Relaxed surfaces of ScTi2B4C (R-3m)

Miller indices refer to the conventional cell with roughly a = 3.1 Å, c = 55.5 Å. A slab's termination, or an adsorbate's site, needn't be the most stable one. Unless it was free, the lattice is the bulk crystal's, which may come from another functional.

A (1 0 -1 16) slab (40 B, 10 C, 10 Sc and 20 Ti atoms), relaxed in r2SCAN:
80
Lattice="3.0746 0 0 0 23.3435 0 0 0 24.2238" pbc="T T F"
B 0 6.074 7.577
B 1.537 1.543 7.66
Sc 1.537 4.13 7.692
B 0 14.703 7.734
B 1.537 10.136 7.782
Sc 1.537 12.78 7.825
C 1.537 21.631 7.825
Ti 0 8.497 7.919
C 1.537 18.564 7.934
Ti 0 23.079 7.868
Ti 0 20.114 8.027
B 0 2.138 8.087
B 1.537 6.631 8.054
Ti 0 17.166 8.107
B 1.537 15.247 8.24
B 0 10.754 8.309
B 0 3.253 9.542
B 1.537 7.743 9.537
B 0 11.899 9.692
B 1.537 16.326 9.725
Ti 1.537 1.372 9.933
Sc 0 5.74 9.927
C 0 23.25 9.948
Ti 1.537 10.098 10.041
Ti 1.537 21.72 10.05
Sc 0 14.378 10.09
Ti 1.537 18.732 10.148
C 0 20.2 10.099
B 1.537 3.822 10.215
B 0 8.264 10.245
B 1.537 12.425 10.405
B 0 16.897 10.404
B 1.537 4.858 11.683
B 0 9.323 11.681
B 1.537 13.488 11.838
B 0 17.925 11.859
C 1.537 1.535 12.031
Ti 0 2.999 11.982
Sc 1.537 7.363 12.025
Ti 0 0 12.112
Ti 0 11.672 12.112
Sc 1.537 15.981 12.199
Ti 0 20.345 12.241
C 1.537 21.808 12.193
B 0 5.418 12.365
B 1.537 9.856 12.386
B 0 14.02 12.543
B 1.537 18.485 12.541
B 0 6.447 13.82
B 1.537 10.918 13.818
B 0 15.08 13.979
B 1.537 19.522 14.009
C 0 3.143 14.125
Ti 1.537 4.611 14.075
Sc 0 8.965 14.134
Ti 1.537 1.623 14.174
Ti 1.537 13.246 14.183
C 0 0.094 14.276
Sc 0 17.604 14.297
Ti 1.537 21.971 14.291
B 1.537 7.018 14.498
B 0 11.445 14.532
B 1.537 15.601 14.687
B 0 20.09 14.682
B 0 12.59 15.915
B 1.537 8.096 15.984
Ti 0 6.178 16.117
B 0 21.206 16.136
Ti 0 3.229 16.197
B 1.537 16.713 16.17
C 1.537 4.779 16.29
Ti 0 14.847 16.305
Ti 0 0.265 16.356
C 1.537 1.713 16.399
Sc 1.537 10.563 16.399
B 1.537 13.207 16.442
B 0 8.641 16.49
Sc 1.537 19.213 16.532
B 0 17.269 16.647
B 1.537 21.8 16.564

A (0001) slab (16 B, 4 C, 4 Sc and 8 Ti atoms), relaxed in r2SCAN with the first 18 atoms held:
32
Lattice="3.0746 0 0 0 5.3253 0 0 0 33.4272" pbc="T T F"
C 0 1.775 12.064
C 1.537 4.438 12.064
Ti 1.537 0.888 13.319
Ti 0 3.55 13.319
C 0 0 14.573
C 1.537 2.663 14.573
Ti 0 1.775 15.73
Ti 1.537 4.438 15.73
B 0 0 17.434
B 1.537 0.888 17.394
B 1.537 2.663 17.434
B 0 3.55 17.394
Sc 0 1.775 19.187
Sc 1.537 4.438 19.187
B 0 0 20.98
B 1.537 0.888 20.982
B 1.537 2.663 20.98
B 0 3.55 20.982
Sc 0 5.312 7.607
B 1.537 0.924 9.23
B 0 1.783 9.215
B 0 3.534 9.249
B 1.537 4.399 9.186
Ti 1.537 2.671 10.91
Ti 0 5.306 10.896
Ti 0 1.775 22.594
Ti 1.537 4.438 22.592
B 1.537 0.867 24.186
B 1.537 2.684 24.186
B 0 3.555 24.161
B 0 5.32 24.158
Sc 0 1.774 25.83

A (1 0 -1 10) slab (40 B, 10 C, 10 Sc and 20 Ti atoms), relaxed in r2SCAN:
80
Lattice="3.0746 0 0 0 20.5434 0 0 0 27.4389" pbc="T T F"
Sc 0 7.794 7.453
B 1.537 9.6 7.713
B 0 2.694 8.128
B 0 10.034 8.346
B 1.537 2.878 8.563
Ti 1.537 11.898 8.594
C 0 13.29 8.692
Ti 0 4.762 8.952
B 1.537 6.528 9.021
Ti 1.537 14.765 9.091
C 0 16.28 9.185
Ti 1.537 17.678 9.504
B 0 19.453 9.67
B 0 6.869 9.817
Sc 1.537 8.809 9.97
B 0 10.759 10.011
Sc 0 1.4 10.176
B 1.537 19.944 10.203
B 1.537 3.514 10.293
B 1.537 11.172 10.795
Ti 0 12.994 10.913
B 0 3.881 11.103
C 1.537 14.436 11.141
Ti 1.537 5.728 11.279
Ti 0 15.919 11.388
B 0 7.559 11.469
C 1.537 17.429 11.587
B 1.537 0.231 11.822
Ti 0 18.855 11.857
B 1.537 7.924 12.278
Sc 0 9.898 12.357
B 1.537 11.865 12.432
B 0 0.655 12.591
Sc 1.537 2.614 12.633
B 0 4.616 12.73
B 0 12.266 13.217
Ti 1.537 14.138 13.268
B 1.537 4.98 13.543
C 0 15.576 13.501
Ti 0 6.821 13.719
Ti 1.537 17.092 13.719
B 1.537 8.661 13.896
C 0 18.608 13.938
B 0 1.375 14.222
Ti 1.537 20.046 14.171
B 0 9.026 14.709
Sc 1.537 11.027 14.806
B 0 12.986 14.848
B 1.537 1.776 15.006
Sc 0 3.743 15.082
B 1.537 5.717 15.16
B 1.537 13.411 15.617
Ti 0 15.329 15.582
C 1.537 16.756 15.851
B 0 6.083 15.969
Ti 0 18.266 16.051
Ti 1.537 7.913 16.16
B 0 9.76 16.336
C 1.537 19.748 16.298
Ti 0 0.648 16.526
B 1.537 2.469 16.644
B 1.537 10.127 17.146
B 1.537 14.241 17.236
Sc 0 12.241 17.263
B 0 2.882 17.428
Sc 1.537 4.832 17.469
B 0 6.772 17.622
B 0 14.732 17.769
Ti 1.537 16.506 17.935
C 0 17.905 18.254
Ti 1.537 19.419 18.348
B 1.537 7.113 18.418
Ti 0 8.879 18.487
C 0 0.351 18.747
Ti 1.537 1.743 18.845
B 1.537 10.763 18.876
B 0 3.607 19.093
B 0 10.947 19.311
B 1.537 4.041 19.726
Sc 0 5.847 19.986

A (10-17) slab (40 B, 10 C, 10 Sc and 20 Ti atoms), relaxed in r2SCAN with the first 39 atoms held:
80
Lattice="3.0746 0 0 -1.5373 19.5411 0 0 0 29.4919" pbc="T T F"
B 0 5.031 11.944
C 1.537 18.916 11.968
Sc 1.537 6.975 12.228
B 1.537 12.275 12.323
Ti 1.537 0.847 12.411
B 0 8.959 12.499
Sc 0 14.259 12.594
C 0 2.318 12.854
B 1.537 16.203 12.878
Ti 1.537 3.697 13.327
B 1.537 9.24 13.341
B 0 5.557 13.64
Ti 0 11.04 13.673
B 0 16.524 13.707
B 1.537 12.841 14.005
Ti 1.537 18.383 14.019
C 1.537 0.222 14.493
B 1.537 5.878 14.468
Sc 0 7.822 14.753
B 0 13.122 14.847
Ti 0 1.693 14.935
B 1.537 9.805 15.024
Sc 1.537 15.106 15.118
C 1.537 3.165 15.378
B 0 17.05 15.403
Ti 0 4.544 15.852
B 0 10.086 15.865
B 1.537 6.404 16.164
Ti 1.537 11.887 16.198
B 1.537 17.37 16.231
B 0 13.688 16.53
Ti 0 19.23 16.544
C 0 1.068 17.017
B 0 6.724 16.993
Sc 1.537 8.668 17.277
B 1.537 13.969 17.372
Ti 1.537 2.54 17.46
B 0 10.652 17.548
Sc 0 15.952 17.643
Sc 0 12.676 7.535
B 0 7.447 7.754
B 1.537 14.471 7.972
B 1.537 7.589 8.203
B 0 14.842 8.636
Ti 0 9.449 8.736
B 1.537 11.226 8.954
Ti 1.537 16.707 9.106
C 0 18.091 9.387
Sc 0 6.057 9.699
B 0 11.486 9.779
B 1.537 8.087 9.977
Ti 1.537 19.518 9.989
Sc 1.537 13.422 10.125
C 1.537 1.492 10.311
B 0 15.384 10.364
Ti 0 2.823 10.824
B 0 8.38 10.814
Ti 1.537 10.201 11.135
B 1.537 4.705 11.15
B 1.537 15.71 11.185
B 0 12.002 11.49
Ti 0 17.515 11.536
C 0 3.98 17.909
B 1.537 17.933 17.965
Ti 1.537 5.4 18.339
B 1.537 10.898 18.374
Ti 0 12.631 18.607
B 0 18.327 18.595
B 0 7.237 18.701
Ti 0 0.509 19.036
B 1.537 14.441 19.163
B 1.537 7.581 19.523
C 1.537 1.86 19.564
B 0 14.594 19.624
Sc 0 9.554 19.816
Ti 0 3.334 19.88
C 1.537 4.751 20.48
Ti 0 6.087 20.738
B 1.537 8.033 21.305
B 0 8.123 21.76
